Relaxed point defects in BaGa4O7 (C2/c)

Each is one defect in a periodic cell, named by the atoms that it adds and removes. Nearby atoms may have rearranged, and its site needn't be the most stable one. Unless it was free, the lattice is the bulk crystal's, which may come from another functional.

Cr in place of one Ga atom (Ba8CrGa31O56, charge +1, atomic moments summing to 1.8 μB), loosely relaxed in r2SCAN:
96
Lattice="-1.4555 9.4102 5.6001 -1.4555 -9.4102 5.6001 12.2077 0 5.5943" pbc="T T T"
Ga 1.957 -0.818 1.642
O 3.702 -0.572 2.217
O 0.91 -0.318 3.14
O 0.749 2.38 3.863
Ga 4.121 -0.627 4.056
O -1.068 -4.502 4.203
O 5.71 0.226 4.18
O -1.072 4.915 4.174
Ga 0.548 -5.317 4.358
Ga 7.323 -0.596 4.369
Ga 0.544 4.151 4.38
Cr 1.194 0.807 4.477
O 3.857 -2.285 4.682
O 2.912 0.513 5.02
O 3.818 -5.081 5.338
O 3.815 4.322 5.331
O 10.569 -0.319 5.363
O 0.185 0.318 5.837
O 0.967 -5.267 6.193
O 7.721 -0.592 6.217
O 0.968 4.183 6.199
O 0.006 -2.435 6.541
O 6.885 2.256 6.535
O -0.058 7.002 6.604
Ga 2.741 -5.522 6.753
Ga 9.499 -0.846 6.755
Ga 2.744 3.898 6.753
O 4.989 -0.219 6.946
Ga 3.375 0.589 6.89
O -1.795 -4.945 7.009
Ba 5.08 -2.92 6.984
Ba 11.759 1.808 6.966
O -1.799 4.469 6.983
Ba 5.072 6.499 6.98
Ga -0.183 -4.126 7.141
Ga 7.361 -5.547 7.223
Ga 6.601 0.597 7.166
Ga 7.354 3.871 7.222
Ga -0.198 5.297 7.18
Ga 0.475 -0.869 7.303
O 9.959 -2.465 7.441
O 3.11 -7.143 7.489
O 3.117 2.268 7.462
O 9.147 -5.326 7.759
O 2.232 -0.573 7.827
O 9.141 4.09 7.757
O 3.099 -4.344 8.135
O 3.089 5.067 8.139
O 9.871 0.3 8.164
O 6.315 -5.042 8.637
O 6.294 4.37 8.63
O -0.629 -0.344 8.655
O 0.254 -4.208 8.977
O 7.006 0.585 9.012
O 0.235 5.25 9.006
O 6.172 -2.258 9.333
O -0.71 2.416 9.341
O 6.148 7.152 9.341
Ga 2.024 -3.908 9.548
Ga 9.521 -5.308 9.61
Ga 8.787 0.819 9.552
Ga 9.517 4.096 9.606
Ga 2.011 5.506 9.556
Ga 2.653 -0.611 9.678
Ba 4.368 -6.494 9.772
Ba 11.021 -1.853 9.8
O 4.27 0.207 9.759
Ba 4.339 2.905 9.781
Ga 6.64 -3.869 10.029
Ga 5.884 -0.6 9.968
Ga 6.625 5.536 10.024
Ga -0.262 0.815 10.062
O 9.231 -6.966 10.249
O 9.282 2.428 10.239
O 2.378 -2.284 10.28
O 8.426 -4.099 10.565
O 1.502 0.547 10.62
O 8.412 5.294 10.556
O 9.131 -0.334 10.962
O 5.574 -4.368 11.431
O 5.573 5.032 11.433
O -1.34 0.366 11.489
O 6.273 -0.599 11.815
O 5.434 2.251 12.131
Ga 8.801 -4.117 12.419
Ga 8.051 -0.846 12.356
Ga 8.795 5.286 12.406
Ga 1.929 0.605 12.461
O 3.54 -0.219 12.572
Ba 10.299 1.802 12.634
Ga 5.153 0.591 12.765
O 8.519 -2.457 13.055
O 8.374 0.32 13.757
O 5.527 0.595 14.618
Ga 7.306 0.831 15.155
Ba 9.581 -1.796 15.417

Cr in place of one Ga atom (Ba8CrGa31O56, charge -1, atomic moments summing to 3.3 μB), loosely relaxed in r2SCAN:
96
Lattice="-1.4555 9.4102 5.6001 -1.4555 -9.4102 5.6001 12.2077 0 5.5943" pbc="T T T"
Ba -0.333 1.798 1.365
Ga 1.944 -0.791 1.639
O 0.884 -0.203 2.964
O 0.319 2.52 3.714
Ga 4.142 -0.683 4.01
O -1.087 -4.443 4.194
Ba -0.917 -1.67 4.173
O 5.741 0.185 4.204
Ga 0.516 -5.284 4.35
Ga 7.362 -0.615 4.35
Ga 0.413 4.185 4.35
Cr 1.256 1.089 4.531
O 4.069 -2.395 4.579
O 3.007 0.346 5.039
O 3.741 -5.136 5.334
O 10.603 -0.313 5.315
O 3.75 4.287 5.319
O 0.18 0.378 5.945
O 0.897 -5.303 6.202
O 7.78 -0.588 6.194
O 0.89 4.145 6.186
O 0.098 -2.438 6.522
O 6.898 2.251 6.542
O 0.062 6.995 6.511
Ga 9.56 -0.798 6.742
Ga 2.654 3.749 6.699
Ga 2.67 -5.577 6.753
Ga 3.43 0.494 6.832
Ba 4.978 -2.948 7.011
Ba -1.74 1.815 6.953
O -1.816 4.512 7.015
Ba 4.929 6.451 7.043
Ga -0.213 -4.092 7.143
O 5.064 -0.279 7.076
Ga 6.655 0.576 7.167
Ga 7.313 3.878 7.248
Ga -0.2 5.339 7.156
Ga 7.322 -5.524 7.251
Ga 0.531 -0.828 7.263
O 3.197 2.177 7.446
O 3.079 -7.192 7.488
O 10.04 -2.391 7.469
O 9.088 -5.224 7.8
O 2.318 -0.671 7.828
O 9.08 4.166 7.795
O 2.306 8.747 7.755
O 3.021 -4.404 8.141
O 9.87 0.393 8.119
O 3.02 4.909 8.11
O 6.237 -5.061 8.658
O -0.539 -0.369 8.681
O 6.24 4.348 8.659
O 0.177 -4.132 8.996
O 7.049 0.577 9.016
O 0.193 5.319 9.011
O 6.161 -2.283 9.33
O -0.644 2.462 9.317
O 6.183 7.133 9.316
Ga 1.994 5.442 9.525
Ga 9.501 -5.252 9.643
Ga 1.955 -3.92 9.558
Ga 8.828 0.854 9.551
Ga 9.482 4.142 9.641
Ga 2.696 -0.641 9.666
Ba 4.289 -6.543 9.798
Ba -2.54 -1.725 9.807
O 4.301 0.191 9.843
Ba 4.286 2.866 9.783
O 11.034 5.064 9.812
Ga 5.919 -0.612 9.948
Ga -0.196 0.844 10.026
Ga 6.573 -3.894 10.057
Ga 6.575 5.521 10.053
O 9.219 -6.932 10.228
O 2.435 -2.317 10.28
O 9.174 2.484 10.276
O 8.344 -4.119 10.607
O 1.58 0.576 10.586
O 8.339 5.293 10.619
O 9.198 -0.322 10.932
O -1.267 0.374 11.42
O 5.486 -4.375 11.453
O 5.497 5.042 11.455
O 6.336 -0.561 11.792
O 5.426 2.267 12.153
Ga 8.115 -0.787 12.335
Ga 8.763 -4.071 12.448
Ga 1.944 0.563 12.441
Ga 8.786 5.341 12.45
O 10.373 -4.884 12.577
O 3.568 -0.24 12.606
Ga 5.178 0.582 12.746
O 8.514 -2.399 13.064
O 8.439 0.398 13.722
O 5.572 0.573 14.595
Ga 7.348 0.858 15.125

Cr in place of one Ga atom (Ba8CrGa31O56, atomic moments summing to 2.7 μB), loosely relaxed in r2SCAN:
96
Lattice="-1.4555 9.4102 5.6001 -1.4555 -9.4102 5.6001 12.2077 0 5.5943" pbc="T T T"
Ga 1.901 -0.769 1.668
O 3.677 -0.588 2.229
O 0.82 -0.2 3.04
O 0.571 2.494 3.696
Ga 4.097 -0.66 4.074
O -1.052 -4.477 4.175
Ba -1.063 -1.758 4.187
O 5.698 0.202 4.192
Ga 0.556 -5.31 4.34
Ga 0.502 4.184 4.32
Ga 7.313 -0.608 4.372
Cr 1.175 0.94 4.485
O 3.977 -2.362 4.641
O 2.909 0.349 5.089
O 3.821 -5.128 5.329
O 10.538 -0.322 5.34
O 3.81 4.28 5.305
O 0.2 0.374 5.933
O 0.976 -5.262 6.179
O 7.71 -0.612 6.221
O 0.966 4.189 6.154
O 0.031 -2.429 6.523
O 6.907 2.247 6.546
O -0.047 7.023 6.598
Ga 2.742 -5.545 6.75
Ga 2.729 3.837 6.717
Ga 9.493 -0.845 6.751
Ga 3.364 0.519 6.892
O -1.79 -4.915 6.974
Ba 5.065 -2.927 6.989
O 5.009 -0.242 7.036
Ba 11.765 1.8 6.986
O -1.783 4.473 6.977
Ba 5.046 6.466 7.011
Ga -0.172 -4.111 7.128
Ga -0.18 5.314 7.149
Ga 7.364 -5.552 7.232
Ga 6.612 0.589 7.184
Ga 7.368 3.866 7.232
Ga 0.491 -0.852 7.294
O 3.118 2.218 7.448
O 3.125 -7.159 7.495
O 9.986 -2.449 7.451
O 9.144 -5.299 7.769
O 9.148 4.109 7.766
O 2.253 -0.638 7.881
O 3.1 -4.364 8.132
O 9.822 0.326 8.144
O 3.094 4.992 8.115
O 6.308 -5.046 8.641
O 6.304 4.361 8.639
O -0.614 -0.365 8.672
O 0.249 -4.148 8.968
O 6.997 0.602 9.037
O 0.252 5.247 8.983
O 6.181 -2.263 9.338
O -0.671 2.424 9.327
O 6.174 7.145 9.342
Ga 2.022 -3.919 9.545
Ga 2.032 5.455 9.536
Ga 9.535 -5.286 9.62
Ga 8.784 0.836 9.561
Ga 9.527 4.12 9.62
Ga 2.658 -0.636 9.72
Ba 4.364 -6.521 9.779
O 4.267 0.199 9.825
Ba 4.344 2.875 9.762
O 11.105 5.006 9.772
Ga 6.637 -3.876 10.036
Ga 5.884 -0.606 9.973
Ga 6.625 5.529 10.038
Ga -0.254 0.811 10.056
O 9.207 -6.947 10.234
O 9.255 2.453 10.249
O 2.421 -2.32 10.313
O 8.419 -4.096 10.573
O 1.502 0.53 10.642
O 8.403 5.297 10.577
O 9.141 -0.332 10.954
O 5.567 -4.381 11.436
O 5.56 5.02 11.437
O -1.353 0.37 11.453
O 6.275 -0.599 11.821
O 5.428 2.247 12.141
Ga 8.808 -4.094 12.425
Ga 8.059 -0.824 12.353
Ga 8.813 5.297 12.423
Ga 1.911 0.574 12.488
O 3.529 -0.246 12.596
Ba 10.365 1.787 12.606
Ga 5.138 0.581 12.763
O 8.501 -2.438 13.06
O 8.372 0.354 13.746
O 5.51 0.598 14.619
Ga 7.294 0.847 15.145
Ba 9.597 -1.753 15.423

Cr in place of one Ga atom (Ba8CrGa31O56, charge +2, atomic moments summing to 0.9 μB), loosely relaxed in r2SCAN:
96
Lattice="-1.4555 9.4102 5.6001 -1.4555 -9.4102 5.6001 12.2077 0 5.5943" pbc="T T T"
Ga 1.902 -0.791 1.666
O 3.607 -0.495 2.304
O 0.843 -0.241 3.222
O 0.959 2.352 3.956
O -1.007 -4.498 4.08
Ga 4.079 -0.598 4.142
O 5.697 0.2 4.065
O -0.984 4.85 4.05
Ga 0.593 -5.314 4.365
Ga 7.301 -0.609 4.377
Ga 0.634 4.175 4.411
Cr 1.195 0.789 4.55
O 3.792 -2.262 4.724
O 2.809 0.53 5.094
O 3.917 -5.048 5.347
O 3.9 4.291 5.336
O 10.473 -0.27 5.386
O 0.179 0.334 5.829
O 1.045 -5.217 6.182
O 7.653 -0.675 6.234
O 1.06 4.241 6.205
O -0.024 -2.411 6.544
O 6.986 2.22 6.495
O -0.107 7.027 6.648
Ga 2.816 -5.482 6.749
Ga 9.439 -0.878 6.769
O 4.985 -0.194 6.785
Ga 2.828 3.924 6.773
O -1.741 -4.928 6.874
Ba 5.186 -2.93 6.931
O -1.719 4.466 6.869
Ba 11.637 1.846 7.01
Ba 5.191 6.503 6.953
Ga -0.139 -4.12 7.136
Ga 7.458 -5.556 7.181
Ga 6.598 0.595 7.151
Ga 7.447 3.845 7.172
Ga -0.148 5.302 7.201
Ga 3.442 0.571 7.285
O 9.968 -2.492 7.422
Ga 0.391 -0.882 7.381
O 3.137 -7.104 7.503
O 3.111 2.303 7.547
O 9.245 4.021 7.698
O 2.118 -0.567 7.927
O 3.193 -4.319 8.139
O 9.78 0.256 8.192
O 3.182 5.107 8.152
O 6.417 -5.002 8.579
O 6.405 4.386 8.58
O -0.763 -0.339 8.674
O 6.888 -8.754 9.026
O 0.338 -4.24 8.956
O 6.913 0.648 9.019
O 0.308 5.215 9.004
O 6.172 -2.223 9.311
O -0.745 2.411 9.348
O 6.244 7.179 9.309
O 4.168 0.191 9.463
Ga 9.575 -5.299 9.575
Ga 2.105 -3.937 9.553
Ga 8.708 0.825 9.571
Ga 9.581 4.073 9.564
Ga 2.07 5.518 9.556
Ba 4.479 -6.492 9.731
Ba 10.896 -1.885 9.837
Ga 2.548 -0.629 9.798
Ba 4.438 2.967 9.789
Ga 5.795 -0.578 9.934
Ga 6.707 -3.833 9.979
Ga 6.741 5.557 9.971
Ga -0.379 0.81 10.099
O 9.23 -6.944 10.23
O 9.295 2.423 10.222
O 2.381 -2.324 10.341
O 8.509 -4.03 10.496
O 8.535 5.344 10.494
O 1.366 0.504 10.69
O 9.031 -0.317 10.99
O 5.674 -4.388 11.385
O 5.696 5.017 11.376
O -1.463 0.391 11.538
O 6.153 -0.63 11.789
O 5.484 2.239 12.117
Ga 8.841 -4.115 12.37
Ga 7.937 -0.877 12.356
O 3.491 -0.173 12.371
Ga 8.87 5.278 12.37
Ga 1.856 0.624 12.513
Ba 10.132 1.83 12.706
Ga 5.092 0.608 12.768
O 8.468 -2.483 13.033
O 7.802 4.015 13.299
O 8.246 0.272 13.772
Ga 7.218 0.863 15.165
Ba 9.44 -1.832 15.448

Cr in place of one Ga atom (Ba8CrGa31O56, charge +3), loosely relaxed in r2SCAN:
96
Lattice="-1.4555 9.4102 5.6001 -1.4555 -9.4102 5.6001 12.2077 0 5.5943" pbc="T T T"
Ga 1.963 -0.822 1.575
O 3.623 -0.519 2.286
O 0.862 -0.226 3.22
O 5.722 0.187 4.001
O 0.808 2.317 4.026
O -0.991 4.871 4.03
O -1.023 -4.5 4.06
Ga 4.14 -0.643 4.11
Ga 0.572 -5.313 4.368
Ga 7.329 -0.612 4.371
Ga 0.615 4.222 4.436
Cr 1.19 0.771 4.504
O 3.73 -2.25 4.734
O 2.777 0.611 4.865
O 3.891 4.26 5.348
O 3.909 -5.027 5.368
O 10.446 -0.261 5.374
O 0.268 0.315 5.8
O 1.035 -5.223 6.182
O 7.647 -0.678 6.227
O 1.056 4.219 6.219
O 7.016 2.225 6.478
O -0.008 -2.403 6.556
O -0.123 7.012 6.64
O 4.964 -0.146 6.711
Ga 2.804 -5.465 6.765
Ga 9.436 -0.878 6.769
Ga 2.83 3.892 6.792
O -1.725 4.463 6.846
O -1.745 -4.915 6.858
Ba 5.176 -2.922 6.931
Ba 11.6 1.86 6.973
Ba 5.193 6.471 6.966
Ga -0.142 -4.124 7.136
Ga 6.598 0.606 7.119
Ga 7.446 -5.546 7.178
Ga 7.453 3.847 7.172
Ga -0.159 5.288 7.211
O 9.961 -2.491 7.423
O 3.115 -7.086 7.532
Ga 0.438 -0.933 7.467
Ga 3.551 0.546 7.579
O 3.111 2.274 7.571
O 9.249 4.026 7.693
O 2.145 -0.599 8.021
O 3.186 -4.297 8.152
O 9.795 0.253 8.193
O 3.163 5.099 8.164
O 6.41 -4.992 8.577
O 6.414 4.381 8.585
O -0.766 -0.334 8.67
O 6.877 -8.753 8.999
O 0.342 -4.273 8.955
O 6.914 0.651 8.991
O 0.287 5.221 9.011
O 6.154 -2.223 9.308
O -0.764 2.42 9.337
O 6.245 7.176 9.302
O 4.178 0.179 9.464
Ga 9.555 -5.297 9.559
Ga 2.104 -3.951 9.576
Ga 8.711 0.841 9.553
Ga 9.575 4.081 9.56
Ga 2.046 5.514 9.562
Ba 4.482 -6.485 9.736
Ba 4.435 3.027 9.808
Ba 10.833 -1.916 9.867
Ga 2.557 -0.647 9.929
Ga 5.846 -0.574 9.939
Ga 6.703 -3.83 9.978
Ga 6.747 5.559 9.972
Ga -0.39 0.827 10.085
O 9.199 -6.934 10.221
O 9.297 2.43 10.216
O 2.334 -2.35 10.406
O 8.508 -4.016 10.487
O 8.537 5.353 10.491
O 1.342 0.524 10.71
O 9.004 -0.306 10.977
O 5.677 -4.383 11.389
O 5.689 5.032 11.375
O -1.468 0.397 11.532
O 6.146 -0.619 11.787
O 5.465 2.251 12.112
O 3.472 -0.159 12.271
Ga 8.832 -4.107 12.361
Ga 7.931 -0.868 12.359
Ga 8.864 5.282 12.366
Ga 1.855 0.659 12.525
Ga 5.071 0.616 12.749
Ba 10.117 1.831 12.706
O 8.463 -2.475 13.023
O 7.792 4.019 13.287
O 8.242 0.28 13.769
Ga 7.204 0.872 15.15
Ba 9.399 -1.823 15.443

Cr in place of one Ga atom (Ba8CrGa31O56, charge +3), loosely relaxed in HSE06:
96
Lattice="-1.4555 9.4102 5.6001 -1.4555 -9.4102 5.6001 12.2077 0 5.5943" pbc="T T T"
Ga 2.027 -0.841 1.512
O 3.68 -0.526 2.22
O 0.917 -0.213 3.158
Ga 4.191 -0.68 4.015
O 0.813 2.296 4.007
O 5.737 0.191 4.065
O -1.045 4.885 4.13
O -1.076 -4.51 4.171
Ga 0.539 -5.301 4.361
Ga 7.355 -0.614 4.362
Cr 1.234 0.766 4.438
Ga 0.568 4.214 4.43
O 3.73 -2.243 4.682
O 2.803 0.639 4.77
O 3.805 4.235 5.347
O 3.821 -5.014 5.361
O 10.559 -0.267 5.354
O 0.35 0.272 5.725
O 0.987 -5.225 6.181
O 7.759 -0.592 6.19
O 0.997 4.175 6.216
O 6.939 2.265 6.514
O -0.002 -2.418 6.568
O -0.044 6.993 6.601
Ga 9.527 -0.839 6.75
Ga 2.749 -5.48 6.766
O 5.048 -0.184 6.829
Ga 2.771 3.856 6.798
Ba 11.675 1.855 6.914
O -1.783 4.487 6.935
O -1.799 -4.912 6.96
Ba 5.089 -2.922 6.967
Ba 5.111 6.452 6.995
Ga -0.183 -4.132 7.134
Ga 6.672 0.611 7.125
Ga 7.372 -5.52 7.223
Ga 7.375 3.877 7.211
Ga -0.192 5.288 7.19
O 10.021 -2.448 7.412
Ga 0.503 -0.944 7.422
O 3.132 -7.099 7.487
Ga 3.617 0.549 7.591
O 3.114 2.247 7.564
O 9.159 -5.307 7.737
O 9.155 4.109 7.747
O 2.212 -0.627 7.96
O 3.108 -4.326 8.155
O 9.872 0.292 8.171
O 3.078 5.068 8.157
O 6.322 -5.002 8.619
O -0.66 -0.293 8.627
O 6.318 4.377 8.619
O 0.293 -4.29 8.958
O 7.006 0.593 8.983
O 0.231 5.24 8.999
O 6.091 -2.25 9.333
O -0.736 2.437 9.345
O 6.123 7.136 9.34
O 4.193 0.176 9.497
Ga 8.789 0.836 9.546
Ga 9.504 -5.287 9.591
Ga 2.049 -3.976 9.586
Ga 9.527 4.097 9.592
Ga 1.985 5.516 9.555
Ba 4.411 -6.492 9.777
Ba 10.888 -1.91 9.839
Ga 2.579 -0.69 9.866
Ga 5.878 -0.577 9.914
Ba 4.363 3.037 9.854
Ga 6.626 -3.847 10.017
Ga 6.655 5.538 10.012
Ga -0.307 0.848 10.052
O 9.209 -6.946 10.209
O 9.322 2.431 10.215
O 2.325 -2.366 10.378
O 8.422 -4.06 10.538
O 8.436 5.307 10.536
O 1.42 0.511 10.668
O 9.113 -0.299 10.966
O 5.585 -4.369 11.422
O 5.593 5.038 11.415
O -1.38 0.382 11.483
O 6.244 -0.538 11.746
O 5.397 2.285 12.153
Ga 8.011 -0.829 12.33
O 3.53 -0.178 12.35
Ga 8.79 -4.095 12.397
Ga 8.811 5.299 12.386
Ga 1.927 0.662 12.48
Ga 5.134 0.615 12.741
Ba 10.192 1.847 12.666
O 8.503 -2.433 13.011
O 8.323 0.313 13.744
O 5.509 0.575 14.578
Ga 7.273 0.852 15.134
Ba 9.499 -1.804 15.392

Cr in place of one Ga atom (Ba8CrGa31O56, charge +2, atomic moments summing to 0.9 μB), loosely relaxed in HSE06:
96
Lattice="-1.4555 9.4102 5.6001 -1.4555 -9.4102 5.6001 12.2077 0 5.5943" pbc="T T T"
Ga 2.004 -0.817 1.61
O 3.708 -0.536 2.228
O 0.957 -0.219 3.174
O 0.977 2.359 3.962
Ga 4.168 -0.634 4.058
O 5.744 0.208 4.104
O -1.088 -4.519 4.199
O -1.062 4.857 4.158
Ga 0.53 -5.316 4.374
Ga 7.355 -0.602 4.354
Ga 0.566 4.187 4.422
Cr 1.261 0.802 4.494
O 3.796 -2.252 4.684
O 2.894 0.553 5.018
O 3.793 4.332 5.345
O 3.8 -5.043 5.353
O 10.591 -0.304 5.351
O 0.3 0.29 5.76
O 0.949 -5.268 6.204
O 7.765 -0.551 6.188
O 0.962 4.208 6.222
O 6.877 2.274 6.542
O -0.008 -2.436 6.552
O -0.081 7.019 6.647
Ga 9.527 -0.833 6.741
Ga 2.729 -5.516 6.756
O 5.021 -0.186 6.839
Ga 2.742 3.914 6.777
Ba 11.76 1.821 6.93
O -1.813 -4.939 6.996
Ba 5.064 -2.922 6.988
Ga 3.436 0.605 7.022
O -1.809 4.492 6.977
Ba 5.075 6.501 6.99
Ga -0.204 -4.132 7.144
Ga 6.635 0.611 7.139
Ga 7.347 -5.531 7.227
Ga 7.339 3.884 7.226
Ga -0.217 5.311 7.208
Ga 0.493 -0.918 7.35
O 9.98 -2.454 7.413
O 3.133 -7.132 7.473
O 3.09 2.28 7.484
O 9.133 -5.307 7.761
O 2.23 -0.571 7.837
O 9.121 4.109 7.768
O 3.084 -4.351 8.142
O 9.912 0.289 8.159
O 3.066 5.085 8.158
O 6.305 -5.029 8.638
O -0.628 -0.31 8.627
O 6.285 4.375 8.634
O 0.25 -4.212 8.979
O 7.047 0.55 8.975
O 0.211 5.255 9.024
O 6.142 -2.262 9.343
O -0.729 2.424 9.356
O 6.145 7.144 9.354
Ga 8.816 0.801 9.539
Ga 9.501 -5.311 9.607
Ga 2.027 -3.907 9.556
O 4.275 0.202 9.602
Ga 9.51 4.077 9.607
Ga 1.985 5.524 9.568
Ga 2.659 -0.614 9.711
Ba 4.365 -6.486 9.776
Ba 10.996 -1.889 9.791
Ba 4.319 2.941 9.813
Ga 5.888 -0.592 9.932
Ga 6.62 -3.866 10.029
Ga 6.62 5.53 10.025
Ga -0.264 0.829 10.057
O 9.257 -6.983 10.214
O 9.327 2.402 10.217
O 2.371 -2.282 10.281
O 8.404 -4.119 10.568
O 1.488 0.539 10.622
O 8.404 5.264 10.556
O 9.16 -0.334 10.956
O 5.568 -4.364 11.435
O 5.571 5.04 11.436
O -1.338 0.357 11.484
O 6.298 -0.549 11.766
O 5.419 2.272 12.145
Ga 8.059 -0.844 12.332
Ga 8.781 -4.119 12.417
Ga 8.782 5.291 12.401
O 3.561 -0.193 12.461
Ga 1.951 0.626 12.455
Ga 5.167 0.605 12.742
Ba 10.244 1.832 12.662
O 8.533 -2.45 13.024
O 8.383 0.3 13.744
O 5.556 0.562 14.582
Ga 7.318 0.817 15.132
Ba 9.566 -1.811 15.4

Cr in place of one Ga atom (Ba8CrGa31O56, charge +1, atomic moments summing to 1.9 μB), loosely relaxed in HSE06:
96
Lattice="-1.4555 9.4102 5.6001 -1.4555 -9.4102 5.6001 12.2077 0 5.5943" pbc="T T T"
Ga 1.945 -0.809 1.65
O 3.683 -0.544 2.231
O 0.902 -0.306 3.149
O 0.762 2.37 3.878
Ga 4.121 -0.625 4.062
O -1.071 -4.517 4.198
O 5.715 0.207 4.185
O -1.069 4.895 4.174
Ga 0.548 -5.317 4.356
Ga 7.331 -0.6 4.367
Ga 0.55 4.143 4.373
Cr 1.192 0.803 4.478
O 3.863 -2.287 4.662
O 2.897 0.507 5.024
O 3.814 -5.075 5.332
O 3.811 4.329 5.324
O 10.572 -0.314 5.361
O 0.192 0.313 5.825
O 0.975 -5.247 6.185
O 7.738 -0.573 6.209
O 0.977 4.205 6.187
O 0 -2.43 6.562
O 6.875 2.264 6.551
O -0.059 7.01 6.618
Ga 2.744 -5.523 6.743
Ga 2.747 3.903 6.746
Ga 9.508 -0.839 6.754
Ga 3.38 0.593 6.891
O -1.799 -4.936 7.003
Ba 5.07 -2.923 6.982
O 4.995 -0.203 6.953
Ba 11.763 1.798 6.974
O -1.797 4.485 6.982
Ba 5.064 6.491 6.984
Ga -0.186 -4.125 7.137
Ga 7.353 -5.541 7.229
Ga 6.608 0.601 7.162
Ga 7.346 3.876 7.23
Ga -0.195 5.305 7.174
Ga 0.467 -0.858 7.304
O 9.976 -2.457 7.426
O 3.126 2.273 7.441
O 3.13 -7.14 7.468
O 9.136 -5.305 7.766
O 2.219 -0.547 7.831
O 9.128 4.11 7.768
O 3.095 -4.354 8.125
O 3.082 5.06 8.135
O 9.871 0.297 8.165
O 6.309 -5.038 8.64
O 6.291 4.374 8.635
O -0.623 -0.335 8.662
O 0.264 -4.229 8.966
O 7.021 0.565 9.004
O 0.242 5.229 8.995
O 6.16 -2.267 9.348
O -0.721 2.414 9.36
O 6.14 7.145 9.358
Ga 2.03 -3.913 9.539
Ga 9.518 -5.312 9.612
Ga 8.795 0.814 9.554
Ga 9.517 4.092 9.613
Ga 2.012 5.502 9.55
Ga 2.652 -0.612 9.679
Ba 4.356 -6.497 9.777
Ba 11.013 -1.848 9.814
O 4.271 0.192 9.76
Ba 4.332 2.912 9.783
Ga 6.63 -3.876 10.033
Ga 5.887 -0.605 9.963
Ga 6.617 5.53 10.03
Ga -0.269 0.814 10.071
O 9.246 -6.975 10.233
O 9.291 2.422 10.227
O 2.398 -2.291 10.255
O 8.412 -4.121 10.573
O 1.49 0.524 10.63
O 8.399 5.272 10.564
O 9.13 -0.332 10.962
O 5.571 -4.375 11.435
O 5.569 5.028 11.438
O -1.343 0.364 11.495
O 6.285 -0.578 11.805
O 5.421 2.259 12.149
Ga 8.797 -4.116 12.423
Ga 8.056 -0.84 12.355
Ga 8.794 5.29 12.408
Ga 1.928 0.604 12.464
O 3.542 -0.206 12.575
Ba 10.301 1.79 12.634
Ga 5.156 0.595 12.761
O 8.532 -2.451 13.036
O 8.378 0.316 13.756
O 5.543 0.574 14.609
Ga 7.313 0.823 15.151
Ba 9.59 -1.793 15.408

Cr in place of one Ga atom (Ba8CrGa31O56, atomic moments summing to 2.7 μB), relaxed in HSE06:
96
Lattice="-1.4555 9.4102 5.6001 -1.4555 -9.4102 5.6001 12.2077 0 5.5943" pbc="T T T"
Ga 1.898 -0.779 1.676
O 3.667 -0.557 2.242
O 0.817 -0.216 3.047
O 0.56 2.473 3.718
Ga 4.107 -0.655 4.077
O -1.062 -4.489 4.173
Ba -1.082 -1.766 4.194
O 5.713 0.186 4.209
Ga 0.549 -5.309 4.338
Ga 0.498 4.168 4.313
Ga 7.333 -0.61 4.369
Cr 1.175 0.914 4.484
O 3.986 -2.361 4.617
O 2.917 0.345 5.093
O 3.805 -5.125 5.316
O 10.562 -0.313 5.342
O 3.797 4.283 5.296
O 0.182 0.365 5.916
O 0.966 4.2 6.143
O 0.971 -5.24 6.171
O 7.743 -0.587 6.212
O 0.028 -2.414 6.541
O 6.892 2.249 6.564
O -0.034 7.015 6.605
Ga 2.732 -5.548 6.734
Ga 2.724 3.847 6.712
Ga 9.517 -0.831 6.751
Ga 3.384 0.523 6.886
O -1.798 -4.895 6.976
Ba 5.054 -2.932 6.994
Ba 11.779 1.807 6.985
O -1.791 4.487 6.976
Ba 5.041 6.471 7.009
Ga -0.179 -4.099 7.123
O 5.021 -0.239 7.051
Ga -0.183 5.311 7.146
Ga 7.349 -5.545 7.237
Ga 6.623 0.584 7.181
Ga 7.352 3.868 7.239
Ga 0.481 -0.83 7.293
O 10.005 -2.437 7.434
O 3.127 2.224 7.415
O 3.134 -7.156 7.472
O 9.121 -5.269 7.779
O 9.124 4.138 7.779
O 2.241 -0.598 7.873
O 3.084 -4.376 8.117
O 9.838 0.327 8.147
O 3.087 4.986 8.112
O 6.296 -5.043 8.646
O 6.288 4.364 8.643
O -0.608 -0.355 8.683
O 0.247 -4.17 8.958
O 7.02 0.576 9.028
O 0.255 5.227 8.974
O 6.165 -2.273 9.357
O -0.689 2.419 9.353
O 6.162 7.137 9.357
Ga 2.016 -3.926 9.533
Ga 2.029 5.456 9.528
Ga 9.525 -5.285 9.625
Ga 8.798 0.837 9.56
Ga 9.519 4.122 9.625
Ga 2.657 -0.638 9.705
Ba 4.35 -6.529 9.782
O 4.268 0.183 9.831
Ba 4.331 2.87 9.765
O 11.103 4.993 9.774
Ga 6.622 -3.884 10.044
Ga 5.89 -0.609 9.968
Ga 6.611 5.522 10.042
Ga -0.255 0.81 10.069
O 9.231 -6.953 10.221
O 9.265 2.453 10.236
O 2.443 -2.328 10.278
O 8.396 -4.119 10.587
O 1.498 0.504 10.648
O 8.38 5.274 10.589
O 9.147 -0.317 10.956
O 5.555 -4.391 11.442
O 5.549 5.015 11.44
O -1.342 0.362 11.468
O 6.298 -0.574 11.811
O 5.415 2.253 12.16
Ga 8.799 -4.087 12.434
Ga 8.073 -0.815 12.353
Ga 8.805 5.302 12.426
Ga 1.916 0.574 12.486
O 3.536 -0.231 12.61
Ba 10.371 1.798 12.606
Ga 5.149 0.582 12.762
O 8.524 -2.424 13.046
O 8.393 0.349 13.747
O 5.546 0.571 14.61
Ga 7.319 0.842 15.143
Ba 9.616 -1.761 15.421
